Relaxed structures from a DFT study of randomly placed Ta vacancies in TaC (Fm-3m); 5.8 per 100 lattice sites, or 12% of the Ta sites

They can include metastable forms, forms that only their symmetry keeps from distorting, and reference structures, such as a clean host or a free molecule. Many lattices were held, and may come from another functional. Learned potentials proposed many of the starting structures, and made any amorphous part.

A periodic cell (104 C and 92 Ta atoms), relaxed in PBEsol with the lattice free:
196
Lattice="6.6378 -8.8307 6.6517 -11.0635 -6.6232 0.0003 4.4213 -6.6156 -11.0726" pbc="T T T"
C -4.435 -15.409 -8.864
Ta -0.037 -13.262 -8.852
Ta -4.367 -13.191 -8.894
C -2.208 -13.246 -8.879
Ta 2.161 -11.058 -8.866
C -4.431 -11.017 -8.869
Ta -2.191 -10.967 -8.928
C -0.008 -11.03 -8.865
C 2.216 -8.855 -8.863
Ta -0.016 -8.766 -8.926
Ta 4.422 -8.808 -8.866
C 4.469 -6.617 -8.854
C -2.221 -8.806 -8.839
Ta -2.287 -17.637 -6.676
Ta -4.424 -15.468 -6.705
Ta 6.66 -13.32 -6.712
C -4.427 -13.231 -6.651
Ta -2.218 -13.224 -6.677
C -2.224 -11.016 -6.666
C 2.206 -11.033 -6.655
Ta 4.482 -11.027 -6.693
C -4.437 -8.819 -6.721
C 0.002 -8.821 -6.689
Ta 2.172 -8.785 -6.674
C 4.422 -8.828 -6.657
Ta 4.403 -6.621 -6.671
C -0.008 -17.675 -6.639
Ta -0.039 -15.474 -6.604
C 2.198 -15.453 -6.628
C -2.226 -15.441 -6.634
Ta 2.179 -13.258 -6.616
C -0.012 -13.234 -6.635
C 4.419 -13.242 -6.64
C -6.634 -11.03 -6.641
Ta -4.426 -10.983 -6.608
Ta -0.02 -10.963 -6.63
C 6.633 -11.043 -6.609
Ta -2.212 -8.813 -6.559
Ta 0.024 -6.657 -6.624
C 2.21 -6.622 -6.622
Ta 2.225 -4.466 -6.644
Ta 2.12 -10.986 -4.455
C -6.709 -8.838 -4.524
C -2.205 -8.802 -4.498
C -0.006 -19.867 -4.427
Ta 2.294 -19.837 -4.443
C -2.234 -17.671 -4.428
Ta -0.091 -17.662 -4.425
C 2.15 -17.663 -4.425
C 6.653 -17.646 -4.432
C -4.42 -15.453 -4.427
C -0.003 -15.456 -4.41
Ta 2.25 -15.477 -4.424
Ta 6.681 -15.479 -4.41
C 8.851 -15.458 -4.404
Ta -2.238 -15.393 -4.397
C 4.396 -15.406 -4.4
Ta 10.98 -15.449 -4.423
Ta 8.815 -13.359 -4.434
Ta -4.376 -13.253 -4.37
Ta -0.078 -13.252 -4.381
C -2.225 -13.222 -4.449
C 2.199 -13.225 -4.421
Ta 4.451 -13.204 -4.446
C 6.628 -13.247 -4.421
Ta -6.585 -10.95 -4.373
C -4.429 -11.033 -4.436
C -0.017 -11.03 -4.434
C 4.416 -11.022 -4.43
Ta 6.674 -11.038 -4.373
Ta -2.225 -10.949 -4.431
C 2.257 -8.824 -4.442
Ta 4.48 -8.835 -4.443
C -4.415 -6.689 -4.415
Ta -2.24 -6.744 -4.402
Ta 2.171 -6.663 -4.393
C 0.008 -6.599 -4.418
C 4.427 -6.602 -4.427
Ta -0.002 -4.377 -4.415
C 2.221 -4.408 -4.432
Ta 2.255 -17.655 -2.295
C -2.233 -10.821 -2.336
Ta 2.143 -8.865 -2.279
Ta -4.409 -6.752 -2.264
Ta -2.29 -4.418 -2.266
Ta 2.239 -4.374 -2.256
Ta -0.057 -19.917 -2.225
Ta -2.237 -17.682 -2.214
C -0.01 -17.657 -2.219
C -2.207 -15.479 -2.195
Ta 4.383 -15.482 -2.248
C 6.598 -15.454 -2.199
Ta -4.37 -15.392 -2.187
Ta -0.034 -15.39 -2.208
C 2.191 -15.431 -2.197
Ta 6.65 -13.324 -2.17
C -4.425 -13.224 -2.214
C -0.005 -13.212 -2.201
Ta 2.224 -13.204 -2.244
C 4.418 -13.242 -2.198
C 8.85 -13.241 -2.195
C -6.644 -11.052 -2.206
Ta -0.139 -10.979 -2.205
C 2.19 -11.03 -2.218
Ta 4.45 -11.017 -2.204
C 6.634 -11.038 -2.187
Ta -4.347 -10.947 -2.214
C -8.896 -8.831 -2.211
C 4.424 -8.824 -2.224
Ta -0.033 -6.724 -2.241
C -6.589 -6.633 -2.227
C -2.206 -6.62 -2.205
C 2.194 -6.629 -2.2
Ta 4.393 -6.642 -2.202
C -0.008 -4.416 -2.216
Ta -0.097 -2.146 -2.212
C -4.327 -8.865 -2.11
C 0.035 -8.825 -2.117
Ta -6.586 -6.737 -0.053
C -2.219 -17.659 0.005
Ta 0.053 -17.652 0.014
C -4.404 -15.446 0.007
Ta -2.177 -15.424 -0.009
C 0.006 -15.438 0.015
C 4.415 -15.445 0.02
Ta -4.323 -13.198 -0.04
Ta -0.019 -13.198 0.01
C 2.207 -13.231 -0.023
C 6.625 -13.246 0.029
Ta -6.715 -11.038 -0.002
C -4.433 -11.045 0.003
C -0.007 -11.028 0.001
C 4.422 -11.034 0.023
Ta 6.638 -11.029 0.011
Ta -8.832 -8.869 -0.003
C -6.633 -8.866 0.032
Ta -4.388 -8.91 -0.019
Ta -0.057 -8.873 0.049
C 2.219 -8.838 -0.044
Ta 4.368 -8.804 0.017
Ta -2.228 -6.655 -0.043
C -8.832 -6.63 -0.008
C -4.413 -6.638 0.002
C -0.006 -6.627 0.009
C 4.433 -6.62 -0.003
C -6.619 -4.461 -0.021
C -2.22 -4.415 -0.001
Ta 0.029 -4.411 0.021
C 2.197 -4.426 -0.025
Ta -4.446 -4.332 0.003
C 0.004 -2.211 -0.002
Ta -2.188 -2.13 0.005
Ta 2.203 -15.446 0.108
C -2.21 -13.305 0.091
Ta 4.364 -13.263 0.093
Ta 2.233 -11.018 0.085
C -2.205 -8.747 0.116
Ta 2.194 -6.646 0.07
C 4.516 -8.818 2.121
C -2.195 -15.456 2.235
C -4.419 -13.249 2.219
Ta -2.199 -13.211 2.229
C -0.015 -13.241 2.226
C 4.459 -13.227 2.236
C -6.611 -11.057 2.226
Ta -4.362 -11.066 2.19
Ta 0.038 -11.031 2.165
C 2.203 -10.972 2.219
C 6.638 -11.021 2.233
Ta -6.664 -8.909 2.238
Ta -2.256 -8.88 2.212
C -4.437 -8.85 2.235
C -0.059 -8.842 2.243
Ta 0.086 -6.656 2.235
C 2.213 -6.686 2.223
C -2.216 -6.628 2.231
Ta 4.361 -6.647 2.233
C -0.043 -4.429 2.211
Ta -2.159 -17.635 2.273
Ta 0.098 -15.467 2.258
Ta -4.454 -15.442 2.267
C -2.215 -11.051 2.279
Ta 4.326 -10.954 2.259
C -4.357 -15.447 4.439
Ta -4.491 -13.289 4.445
C -2.194 -13.261 4.436
Ta 0.089 -13.171 4.422
C 0.01 -11.033 4.417
Ta 2.207 -10.974 4.396
C 4.406 -11.043 4.434
Ta 0.012 -8.876 4.433
C 4.42 -6.626 4.423
Ta -2.095 -15.487 4.451
C 2.222 -13.243 4.455
Ta -2.149 -11.05 4.515
C 2.124 -8.835 4.514

A periodic cell (104 C and 92 Ta atoms), relaxed in PBEsol with the lattice free:
196
Lattice="-11.0719 0.008 -6.6267 -4.438 8.8566 8.8404 4.4357 8.8731 -8.858" pbc="T T T"
C -6.623 8.864 -13.254
Ta -4.433 8.866 -13.336
Ta -8.801 6.658 -11.081
C -4.405 8.867 -11.093
C 0.005 8.86 -11.057
C -6.603 6.655 -11.049
Ta -4.395 6.682 -11.006
C -8.845 8.857 -11.044
Ta -6.567 8.868 -11
Ta -2.252 8.885 -11.031
Ta -4.444 11.048 -11.039
Ta -8.811 11.054 -11.05
C -6.631 11.085 -11.04
Ta -8.883 4.438 -8.875
C -6.628 4.432 -8.859
C -8.859 6.651 -8.864
C -2.187 8.886 -8.861
C 2.228 8.858 -8.853
C -4.428 11.184 -8.912
C -6.63 13.318 -8.877
C -4.402 6.589 -8.847
Ta -6.546 6.684 -8.828
Ta -2.228 6.683 -8.839
Ta -8.884 8.858 -8.823
C -6.656 8.866 -8.837
Ta 0.025 8.9 -8.817
C -8.848 11.081 -8.849
Ta -6.567 11.089 -8.763
Ta -2.317 11.068 -8.826
Ta -8.781 13.309 -8.82
Ta -6.679 4.421 -6.655
C -4.486 4.439 -6.655
C -8.883 4.453 -6.662
Ta -8.894 6.679 -6.656
C -2.215 6.732 -6.682
C -8.87 8.865 -6.659
C -6.683 10.985 -6.663
Ta -8.831 11.094 -6.653
C -2.201 11.08 -6.654
Ta -2.225 13.229 -6.659
C -8.877 13.297 -6.654
C -4.369 13.429 -6.659
C -11.066 15.508 -6.651
Ta -8.794 15.476 -6.662
C -6.622 15.586 -6.661
Ta -8.863 2.233 -6.643
C -6.608 2.236 -6.646
C -6.641 6.649 -6.644
Ta -4.327 6.622 -6.614
C 2.243 6.647 -6.634
Ta -0.133 6.652 -6.619
C -4.392 8.728 -6.585
Ta -6.42 8.848 -6.646
Ta -2.355 8.907 -6.621
C 0.006 8.855 -6.645
Ta 2.266 8.87 -6.63
Ta 0.047 11.056 -6.63
C 2.23 11.072 -6.62
Ta -11.063 17.718 -6.631
C -2.714 3.169 -5.427
Ta -6.564 11.088 -4.574
Ta -4.471 13.309 -4.569
C -2.228 3.938 -4.487
Ta -4.472 4.42 -4.452
Ta 0.039 4.352 -4.548
C 0.026 6.616 -4.456
Ta -6.629 6.705 -4.46
Ta -0.05 8.831 -4.468
C -10.988 8.871 -4.507
C -6.653 8.862 -4.464
Ta -2.347 11.099 -4.486
Ta -8.777 13.282 -4.489
Ta -6.628 15.489 -4.492
Ta -11.076 2.198 -4.432
C -8.878 2.229 -4.417
Ta -6.692 2.208 -4.418
C -4.519 2.193 -4.374
C -6.672 4.428 -4.422
C -11.08 4.457 -4.435
Ta -8.883 4.464 -4.445
C -4.492 6.519 -4.421
C -8.872 6.669 -4.427
Ta -11.119 6.776 -4.391
Ta -8.87 8.886 -4.419
C -2.145 8.964 -4.449
Ta -11.04 11.017 -4.405
C -8.817 11.084 -4.43
C 0.011 11.083 -4.438
C -4.43 11.181 -4.391
C -11.034 13.3 -4.43
C -6.623 13.299 -4.43
C -2.214 13.305 -4.443
Ta 0.023 13.281 -4.442
Ta -11.025 15.509 -4.445
C -8.831 15.504 -4.431
C -4.418 15.533 -4.441
Ta -2.284 8.848 -2.373
Ta -11.068 4.41 -2.252
Ta -2.232 4.395 -2.255
C -0.024 4.425 -2.261
Ta -0.101 6.623 -2.313
Ta -4.394 6.681 -2.325
C -6.623 11.064 -2.29
C -6.664 2.223 -2.2
Ta -4.416 2.195 -2.231
C -2.232 2.216 -2.175
Ta -0.038 2.214 -2.246
C -13.279 4.439 -2.203
Ta -6.668 4.444 -2.206
C -4.447 4.429 -2.219
C -8.874 4.457 -2.214
C -11.082 6.641 -2.215
C -2.237 6.632 -2.223
Ta -8.898 6.742 -2.211
C -6.648 6.65 -2.23
C -0.024 8.847 -2.244
C -8.798 8.879 -2.216
Ta -6.535 8.899 -2.237
C -4.419 8.852 -2.193
Ta -8.801 11.031 -2.199
Ta -4.46 11.036 -2.235
C -11.045 11.091 -2.221
C -2.225 11.064 -2.232
Ta -0.029 11.082 -2.243
Ta -6.614 13.222 -2.172
C -13.282 13.274 -2.232
Ta -11.039 13.313 -2.224
C -8.827 13.29 -2.219
C -4.439 13.299 -2.207
Ta -2.263 13.272 -2.227
C -0.002 13.295 -2.231
C -6.63 15.512 -2.234
Ta -4.431 15.507 -2.217
C -2.212 15.501 -2.216
Ta -0.01 15.516 -2.241
C -6.639 8.806 -0.09
C -2.254 8.873 -0.058
Ta -11.097 11.026 -0.072
C -6.643 13.349 -0.064
C -4.447 2.214 0.008
C -0.002 2.218 -0.018
C -6.658 4.438 0
Ta -4.424 4.403 -0.005
C -2.229 4.444 -0.024
Ta -0.026 4.452 0
C -13.283 6.654 -0.016
Ta -11.064 6.697 -0.005
C -8.849 6.682 -0.012
Ta -6.622 6.686 0.035
C -4.436 6.661 -0.014
C -0.031 6.657 -0.029
Ta -13.273 8.87 -0.015
C -11.059 8.879 0.024
Ta -8.754 8.921 0.007
Ta -0.099 8.865 -0.015
C -13.291 11.076 -0.032
C -8.843 11.074 0.027
C -4.39 11.082 -0.046
C -0.005 11.067 -0.024
Ta -8.73 13.207 0.046
C -2.25 13.281 -0.009
Ta -0.043 13.279 -0.012
C -4.449 15.505 -0.007
Ta -2.244 15.503 0.025
Ta -2.21 2.209 0.053
Ta -8.914 4.451 0.1
Ta -2.249 6.713 0.068
Ta -2.235 11.034 0.069
Ta -4.482 13.179 0.094
Ta -4.467 8.953 0.174
C -4.428 4.429 2.205
Ta -2.211 4.38 2.211
C -6.635 6.609 2.201
C -2.221 6.613 2.212
Ta -8.838 6.736 2.197
Ta -4.452 6.72 2.222
C -4.564 8.793 2.208
C -13.291 8.853 2.184
Ta -11.105 8.923 2.236
C -8.843 8.925 2.213
Ta -8.847 11.099 2.247
C -2.085 11.125 2.196
C -4.378 13.349 2.204
Ta -2.216 13.253 2.2
Ta -4.509 8.967 4.272
Ta -2.184 10.982 4.319
Ta -6.652 6.658 4.357
C -4.435 6.66 4.412
Ta -2.204 6.776 4.375
C -11.071 8.857 4.431
Ta -8.773 8.898 4.391
C -6.674 8.798 4.498
C -2.332 8.859 4.46
C -4.337 11.07 4.453
Ta -6.64 8.902 6.608
C -4.443 8.86 6.618

A periodic cell (104 C and 92 Ta atoms), relaxed in PBEsol with the lattice free:
196
Lattice="0.0017 -8.8448 8.8572 -4.4254 8.8337 8.8453 -13.2931 -2.2113 -2.217" pbc="T T T"
Ta -11.082 -2.137 -0.074
C -13.292 -2.256 0.008
C -8.873 -2.205 0.04
C -11.021 -0.013 0.038
C -6.656 -0.021 -0.005
C -2.253 -0.01 0.044
C -13.276 -4.431 2.211
C -8.871 -4.426 2.176
Ta -13.281 -2.166 2.201
C -11.075 -2.216 2.206
C -6.659 -2.215 2.225
Ta -4.432 -2.205 2.215
C -2.209 -2.221 2.198
Ta -11.093 -0.015 2.248
C -8.872 -0.007 2.166
Ta -6.727 -0.022 2.246
C -4.435 -0.007 2.214
Ta -2.154 0.04 2.23
C -11.097 2.197 2.197
Ta -11.043 -4.422 2.269
Ta -6.717 -4.415 2.265
Ta -8.877 -2.213 2.339
C -13.283 -0.006 2.265
Ta -8.896 2.133 2.254
Ta -2.161 2.22 4.335
C -8.857 -6.676 4.441
C -13.289 -6.62 4.409
Ta -6.676 -6.556 4.445
C -11.111 -4.427 4.421
C -6.589 -4.411 4.429
Ta -4.348 -4.409 4.447
C -2.182 -4.427 4.431
C -13.298 -2.2 4.424
Ta -11.014 -2.2 4.449
C -8.859 -2.198 4.439
Ta -6.719 -2.204 4.45
C -4.418 -2.209 4.432
Ta -2.175 -2.203 4.388
C -11.12 0 4.426
C -6.588 0.002 4.42
Ta -4.38 0.003 4.429
C -2.189 0.006 4.43
C -13.295 2.209 4.392
C -8.863 2.247 4.422
Ta -6.693 2.165 4.379
C -4.421 2.209 4.419
C -15.484 4.42 4.44
C -11.081 4.405 4.422
C -6.64 4.415 4.425
Ta -4.394 4.395 4.413
Ta -13.279 -8.821 4.521
Ta -11.081 -6.646 4.514
Ta -13.338 -4.44 4.518
Ta -11.081 2.135 4.474
Ta -15.489 2.186 4.527
Ta -13.246 4.443 4.498
Ta -13.375 0.04 4.559
C -13.425 -8.96 6.539
C -8.76 -8.775 6.618
C -11.008 -6.565 6.627
Ta -8.868 -6.64 6.585
C -6.625 -6.636 6.632
C -2.22 -6.583 6.647
Ta -11.051 -4.425 6.58
Ta -6.693 -4.417 6.612
C -4.418 -4.422 6.64
C -13.201 -4.347 6.619
Ta -13.406 -2.201 6.615
C -11.052 -2.203 6.617
Ta -8.847 -2.192 6.552
C -6.641 -2.213 6.649
C -2.215 -2.207 6.615
C -13.192 -0.065 6.648
Ta -11.031 0.037 6.595
Ta -6.661 0.025 6.648
C -4.426 -0.006 6.632
C -11.02 2.216 6.629
Ta -8.791 2.183 6.627
C -6.642 2.19 6.598
C -2.219 2.225 6.593
C -15.583 2.272 6.622
Ta -15.417 4.43 6.623
C -8.852 4.415 6.635
C -4.42 4.412 6.625
C -13.272 4.462 6.619
Ta -11.135 4.461 6.595
C -15.608 6.573 6.649
C -6.62 6.596 6.628
Ta -4.38 -6.681 6.657
C -8.835 -4.405 6.692
Ta -4.379 -2.203 6.683
C -8.835 0.005 6.678
Ta -2.223 0.014 6.724
Ta -4.415 2.19 6.706
Ta -6.625 4.329 6.661
C -10.958 6.618 6.721
Ta -4.447 6.667 6.678
Ta -2.169 -4.361 6.762
Ta -8.89 -8.904 8.715
Ta -13.303 -4.432 8.719
Ta -15.515 -2.222 8.73
Ta -13.315 0.023 8.743
Ta -15.474 2.163 8.73
Ta -13.307 4.435 8.727
Ta -4.415 -8.851 8.823
Ta -11.128 -6.729 8.75
C -8.889 -6.657 8.846
Ta -6.691 -6.651 8.833
C -4.452 -6.648 8.848
C -11.092 -4.43 8.838
Ta -4.428 -4.406 8.848
C -13.296 -2.208 8.833
Ta -11.061 -2.19 8.768
Ta -6.714 -2.25 8.845
C -11.083 0.004 8.849
C -6.66 -0.046 8.844
Ta -4.395 0.026 8.833
C -2.229 -0.008 8.847
Ta -11.173 2.211 8.789
C -4.449 2.179 8.833
Ta -4.46 4.289 8.839
Ta -17.69 4.362 8.787
C -15.499 4.409 8.84
C -11.086 4.41 8.844
Ta -8.832 4.369 8.834
C -6.664 4.449 8.836
Ta -11.131 6.606 8.827
C -4.442 6.613 8.845
Ta -6.631 6.7 8.802
Ta -0.014 -8.781 8.864
Ta -2.175 -6.663 8.858
C -13.297 -6.575 8.878
C -2.298 -4.491 8.856
C -15.498 -4.432 8.881
Ta -8.903 -4.445 8.881
C -6.671 -4.442 8.854
C -8.88 -2.214 8.863
C -4.489 -2.222 8.851
C -15.5 -0.003 8.879
Ta -8.843 0.052 8.881
C -13.305 2.203 8.875
C -8.909 2.205 8.854
C -8.846 6.616 8.856
Ta -4.424 2.187 10.945
Ta -13.287 -6.673 11.011
C -15.494 -6.635 11.048
Ta -4.482 -6.644 11.042
Ta -2.132 -4.429 10.963
C -11.082 -2.217 11.006
Ta -4.363 -2.22 10.993
Ta -6.623 0.031 10.979
Ta -8.823 2.208 11.03
Ta -6.634 4.348 10.986
C -4.418 4.387 11.04
C -6.682 -6.648 11.052
C -2.248 -6.634 11.05
Ta -15.483 -4.416 11.122
C -13.288 -4.428 11.058
Ta -11.098 -4.41 11.108
C -8.881 -4.435 11.081
Ta -6.668 -4.422 11.074
C -4.423 -4.427 11.065
C -15.5 -2.22 11.055
Ta -13.255 -2.228 11.075
Ta -8.915 -2.197 11.132
C -6.645 -2.211 11.065
Ta -15.495 -0.037 11.068
C -13.291 -0.003 11.068
Ta -11.092 -0.024 11.135
C -8.857 0.002 11.079
C -4.423 -0.017 11.057
C -15.495 2.193 11.067
C -11.086 2.203 11.058
C -6.644 2.195 11.12
C -8.858 4.413 11.063
Ta -13.311 2.228 11.161
C -13.353 -2.216 13.196
C -6.621 -0.011 13.242
Ta -4.413 4.391 13.226
Ta -8.912 -4.352 13.292
C -8.804 -2.204 13.283
Ta -6.569 -2.169 13.311
C -4.392 -2.221 13.277
Ta -13.267 -0.121 13.346
C -15.491 -0.012 13.279
C -11.064 0.001 13.282
Ta -8.839 -0.029 13.299
C -8.844 2.207 13.281
C -4.41 2.197 13.281
Ta -15.457 -2.186 13.401
Ta -4.433 0.011 13.357
Ta -6.605 2.157 13.376
Ta -11.084 -0.133 15.434
Ta -8.801 -2.206 15.461
C -8.869 -0.008 15.491
C -4.38 -0.013 15.484
